Relaxed structures from a DFT study of C on Si's site next to O on N's site in Si3N4 (P63/m)

They can include metastable forms, forms that only their symmetry keeps from distorting, and reference structures, such as a clean host or a free molecule. Many lattices were held, and may come from another functional. Learned potentials proposed many of the starting structures, and made any amorphous part.

A supercell with the defect (1 C, 47 N, 1 O and 35 Si atoms, net moment 1 μB), relaxed in r2SCAN:
84
Lattice="3.8027 -6.5865 -5.8122 3.8027 6.5865 -5.8122 7.6055 0 5.8122" pbc="T T T"
N 9.996 -0.218 -9.454
N 6.228 -1.974 -9.434
N 6.597 2.206 -9.434
Si 5.43 -1.515 -7.959
Si 10.022 -1.161 -7.996
Si 7.397 2.651 -7.977
N 5.412 0.244 -7.818
Si 7.836 -2.709 -6.543
N 6.241 -2.056 -6.539
N 10.003 -0.212 -6.541
C 5.938 0.756 -6.54
Si 9.826 1.513 -6.536
N 6.554 2.058 -6.539
N 5.412 0.238 -5.265
N 5.177 -4.62 -5.086
Si 3.604 -3.889 -5.076
N 3.823 -2.163 -5.079
N 8.629 -2.184 -5.088
N 11.408 -2.194 -5.086
Si 5.432 -1.517 -5.119
Si 12.991 -1.491 -5.061
Si 10.029 -1.157 -5.085
N 8.989 1.962 -5.084
Si 7.393 2.647 -5.097
N 4.81 4.393 -5.096
N 7.593 4.364 -5.119
Si 6.213 5.415 -5.094
N 12.817 0.234 -5.004
Si 5.208 1.16 -3.753
N 3.802 2.177 -3.696
Si 6.015 -5.075 -3.637
N 7.603 -4.391 -3.636
N 10.382 -4.398 -3.63
Si 7.82 -2.675 -3.631
N 6.228 -1.981 -3.643
N 2.402 -0.214 -3.625
N 10.012 -0.205 -3.63
Si 9.822 1.519 -3.625
N 6.587 2.189 -3.647
N 11.413 2.196 -3.57
Si 4.007 3.897 -3.642
N 10.022 4.621 -3.631
Si 12.819 1.18 -3.512
N 5.215 0.2 -2.261
N 5.184 -4.632 -2.178
Si 11.201 -3.895 -2.179
N 8.632 -2.167 -2.176
N 11.427 -2.168 -2.173
Si 5.389 -1.526 -2.197
Si 2.414 -1.169 -2.173
Si 10.036 -1.139 -2.171
N 8.962 1.96 -2.186
Si 7.388 2.678 -2.19
N 4.825 4.391 -2.188
N 7.604 4.394 -2.187
Si 9.187 5.092 -2.174
N 3.793 -2.22 -2.146
Si 5.188 1.131 -0.772
Si 8.995 -5.421 -0.682
N 7.609 -4.384 -0.706
N 10.395 -4.389 -0.715
Si 7.818 -2.667 -0.724
N 6.229 -1.965 -0.737
N 2.386 -0.213 -0.727
N 10.016 -0.176 -0.723
Si 2.208 1.514 -0.73
Si 9.794 1.54 -0.726
N 3.809 2.167 -0.75
N 6.579 2.173 -0.739
O 11.226 2.338 -0.729
Si 11.575 3.938 -0.724
N 10.021 4.697 -0.714
N 8.626 -2.168 0.732
Si 5.385 -1.528 0.717
Si 10.033 -1.141 0.724
N 5.21 0.199 0.711
N 8.957 1.953 0.731
Si 7.384 2.676 0.722
Si 7.809 -2.671 2.188
Si 5.183 1.158 2.177
Si 9.811 1.511 2.176
N 8.608 -2.182 3.645
N 5.205 0.228 3.649
N 8.977 1.966 3.628

A supercell with the defect (1 C, 47 N, 1 O and 35 Si atoms, net moment 1 μB), relaxed in HSE06:
84
Lattice="3.8027 -6.5865 -5.8122 3.8027 6.5865 -5.8122 7.6055 0 5.8122" pbc="T T T"
N 9.997 -0.217 -9.455
N 6.228 -1.975 -9.435
N 6.598 2.204 -9.434
Si 5.432 -1.514 -7.959
Si 10.022 -1.16 -7.997
Si 7.397 2.647 -7.976
N 5.415 0.245 -7.814
Si 7.839 -2.71 -6.542
N 6.244 -2.055 -6.54
N 10.002 -0.211 -6.542
C 5.928 0.757 -6.54
Si 9.828 1.515 -6.535
N 6.558 2.047 -6.539
N 5.414 0.238 -5.27
N 5.178 -4.619 -5.085
Si 3.604 -3.887 -5.076
N 3.824 -2.161 -5.079
N 8.631 -2.184 -5.086
N 11.407 -2.194 -5.086
Si 5.434 -1.516 -5.12
Si 12.99 -1.492 -5.061
Si 10.029 -1.156 -5.085
N 8.991 1.963 -5.082
Si 7.393 2.644 -5.099
N 4.809 4.395 -5.096
N 7.591 4.361 -5.122
Si 6.214 5.415 -5.095
N 12.816 0.233 -5.001
Si 5.208 1.158 -3.755
N 3.803 2.176 -3.698
Si 6.016 -5.074 -3.636
N 7.604 -4.391 -3.636
N 10.382 -4.397 -3.63
Si 7.821 -2.676 -3.631
N 6.229 -1.981 -3.644
N 2.402 -0.214 -3.626
N 10.012 -0.204 -3.631
Si 9.822 1.52 -3.624
N 6.586 2.188 -3.649
N 11.414 2.195 -3.567
Si 4.008 3.896 -3.642
N 10.022 4.62 -3.632
Si 12.819 1.179 -3.51
N 5.215 0.199 -2.261
N 5.186 -4.63 -2.177
Si 11.201 -3.893 -2.179
N 8.633 -2.169 -2.175
N 11.428 -2.166 -2.173
Si 5.388 -1.529 -2.198
Si 2.415 -1.169 -2.173
Si 10.036 -1.139 -2.171
N 8.961 1.962 -2.186
Si 7.385 2.678 -2.191
N 4.826 4.391 -2.188
N 7.603 4.394 -2.188
Si 9.185 5.092 -2.175
N 3.792 -2.222 -2.145
Si 5.187 1.129 -0.772
N 3.81 2.166 -0.75
Si 8.995 -5.421 -0.681
N 7.61 -4.384 -0.704
N 10.396 -4.389 -0.715
Si 7.819 -2.668 -0.722
N 6.229 -1.967 -0.738
N 2.387 -0.213 -0.728
N 10.012 -0.175 -0.724
Si 2.208 1.516 -0.729
Si 9.792 1.543 -0.726
N 6.578 2.173 -0.74
O 11.22 2.344 -0.731
Si 11.572 3.941 -0.724
N 10.018 4.7 -0.714
N 8.627 -2.169 0.734
Si 5.384 -1.531 0.716
Si 10.033 -1.141 0.723
N 5.21 0.198 0.712
N 8.957 1.955 0.733
Si 7.382 2.677 0.722
Si 7.809 -2.672 2.19
Si 5.183 1.157 2.177
Si 9.811 1.512 2.176
N 8.607 -2.18 3.646
N 5.205 0.228 3.65
N 8.978 1.968 3.629

A supercell with the defect (1 C, 47 N, 1 O and 35 Si atoms, net moment 1 μB), relaxed in PBEsol:
84
Lattice="3.8027 -6.5865 -5.8122 3.8027 6.5865 -5.8122 7.6055 0 5.8122" pbc="T T T"
N 10.002 -0.204 -9.455
N 6.237 -1.981 -9.433
N 6.58 2.204 -9.434
Si 5.437 -1.526 -7.957
Si 10.033 -1.148 -7.996
Si 7.378 2.651 -7.973
N 5.423 0.236 -7.804
Si 7.855 -2.713 -6.543
N 6.252 -2.069 -6.539
N 10.009 -0.198 -6.541
C 5.887 0.77 -6.539
Si 9.819 1.528 -6.537
N 6.529 2.046 -6.538
N 5.422 0.23 -5.278
N 5.166 -4.609 -5.085
Si 3.587 -3.884 -5.075
N 3.824 -2.16 -5.076
N 8.644 -2.181 -5.087
N 11.409 -2.195 -5.087
Si 5.439 -1.528 -5.12
Si 12.998 -1.507 -5.062
Si 10.039 -1.144 -5.085
N 8.977 1.971 -5.085
Si 7.374 2.647 -5.1
N 4.824 4.395 -5.095
N 7.59 4.362 -5.122
Si 6.222 5.428 -5.095
N 12.815 0.22 -5.002
Si 5.195 1.142 -3.756
N 3.802 2.178 -3.696
Si 6.008 -5.06 -3.636
N 7.603 -4.391 -3.636
N 10.369 -4.4 -3.63
Si 7.835 -2.676 -3.631
N 6.236 -1.99 -3.643
N 2.404 -0.2 -3.624
N 10.017 -0.191 -3.631
Si 9.816 1.534 -3.627
N 6.572 2.183 -3.647
N 11.413 2.196 -3.571
Si 4.023 3.896 -3.64
N 10.031 4.609 -3.633
Si 12.807 1.163 -3.509
N 5.208 0.185 -2.263
N 5.172 -4.623 -2.177
Si 11.185 -3.889 -2.179
N 8.645 -2.165 -2.176
N 11.428 -2.164 -2.173
Si 5.392 -1.543 -2.197
Si 2.422 -1.156 -2.172
Si 10.044 -1.126 -2.171
N 8.957 1.973 -2.185
Si 7.372 2.678 -2.191
N 4.84 4.394 -2.187
N 7.605 4.392 -2.188
Si 9.194 5.075 -2.175
N 3.79 -2.221 -2.141
Si 5.178 1.115 -0.773
N 3.81 2.165 -0.75
Si 8.986 -5.435 -0.681
N 7.609 -4.385 -0.705
N 10.38 -4.387 -0.715
Si 7.833 -2.67 -0.724
N 6.237 -1.977 -0.738
N 2.389 -0.198 -0.727
N 10.021 -0.163 -0.723
Si 2.201 1.532 -0.729
Si 9.796 1.555 -0.727
N 6.565 2.168 -0.739
O 11.252 2.322 -0.73
Si 11.593 3.93 -0.725
N 10.032 4.682 -0.714
N 8.64 -2.164 0.731
Si 5.389 -1.545 0.717
Si 10.041 -1.127 0.724
N 5.204 0.185 0.712
N 8.953 1.967 0.73
Si 7.369 2.677 0.721
Si 7.824 -2.673 2.186
Si 5.174 1.144 2.177
Si 9.805 1.528 2.177
N 8.621 -2.18 3.644
N 8.967 1.978 3.629
N 5.203 0.215 3.65

A supercell with the defect (1 C, 47 N, 1 O and 35 Si atoms, net moment 1 μB), relaxed in RPBE:
84
Lattice="3.8027 -6.5865 -5.8122 3.8027 6.5865 -5.8122 7.6055 0 5.8122" pbc="T T T"
N 9.996 -0.206 -9.454
N 6.237 -1.98 -9.434
N 6.583 2.203 -9.434
Si 5.436 -1.525 -7.959
Si 10.03 -1.15 -7.996
Si 7.381 2.653 -7.974
N 5.419 0.236 -7.811
Si 7.85 -2.711 -6.543
N 6.247 -2.072 -6.539
N 10.004 -0.2 -6.541
C 5.93 0.752 -6.54
Si 9.819 1.526 -6.537
N 6.531 2.057 -6.538
N 5.417 0.23 -5.271
N 5.164 -4.615 -5.085
Si 3.589 -3.885 -5.075
N 3.822 -2.16 -5.076
N 8.638 -2.178 -5.087
N 11.409 -2.195 -5.088
Si 5.437 -1.527 -5.119
Si 12.998 -1.504 -5.062
Si 10.036 -1.146 -5.086
N 8.977 1.968 -5.084
Si 7.377 2.65 -5.099
N 4.821 4.396 -5.095
N 7.592 4.365 -5.12
Si 6.219 5.427 -5.094
N 12.818 0.222 -5.003
Si 5.199 1.145 -3.755
N 3.802 2.177 -3.696
Si 6.007 -5.063 -3.636
N 7.602 -4.391 -3.636
N 10.373 -4.402 -3.631
Si 7.832 -2.675 -3.631
N 6.235 -1.987 -3.643
N 2.401 -0.202 -3.624
N 10.013 -0.193 -3.631
Si 9.815 1.531 -3.627
N 6.576 2.184 -3.647
N 11.413 2.195 -3.571
Si 4.021 3.896 -3.64
N 10.032 4.614 -3.632
Si 12.811 1.165 -3.51
N 5.214 0.189 -2.262
N 5.171 -4.626 -2.177
Si 11.187 -3.892 -2.179
N 8.641 -2.162 -2.177
N 11.426 -2.165 -2.175
Si 5.393 -1.539 -2.197
Si 2.419 -1.157 -2.172
Si 10.041 -1.128 -2.171
N 8.956 1.966 -2.186
Si 7.375 2.677 -2.19
N 4.835 4.397 -2.187
N 7.605 4.393 -2.187
Si 9.195 5.08 -2.175
N 3.791 -2.218 -2.142
Si 5.182 1.117 -0.773
N 3.81 2.165 -0.75
Si 8.988 -5.433 -0.681
N 7.608 -4.384 -0.705
N 10.383 -4.391 -0.715
Si 7.83 -2.667 -0.724
N 6.238 -1.97 -0.738
N 2.383 -0.2 -0.726
N 10.019 -0.165 -0.723
Si 2.2 1.529 -0.729
Si 9.795 1.551 -0.727
N 6.569 2.165 -0.739
O 11.253 2.319 -0.73
Si 11.591 3.931 -0.725
N 10.033 4.688 -0.714
N 8.635 -2.162 0.731
Si 5.391 -1.54 0.717
Si 10.038 -1.129 0.724
N 5.209 0.188 0.712
N 8.951 1.96 0.73
Si 7.372 2.675 0.721
Si 7.822 -2.673 2.186
Si 5.176 1.146 2.177
Si 9.805 1.524 2.177
N 8.619 -2.178 3.644
N 5.206 0.217 3.65
N 8.966 1.972 3.628
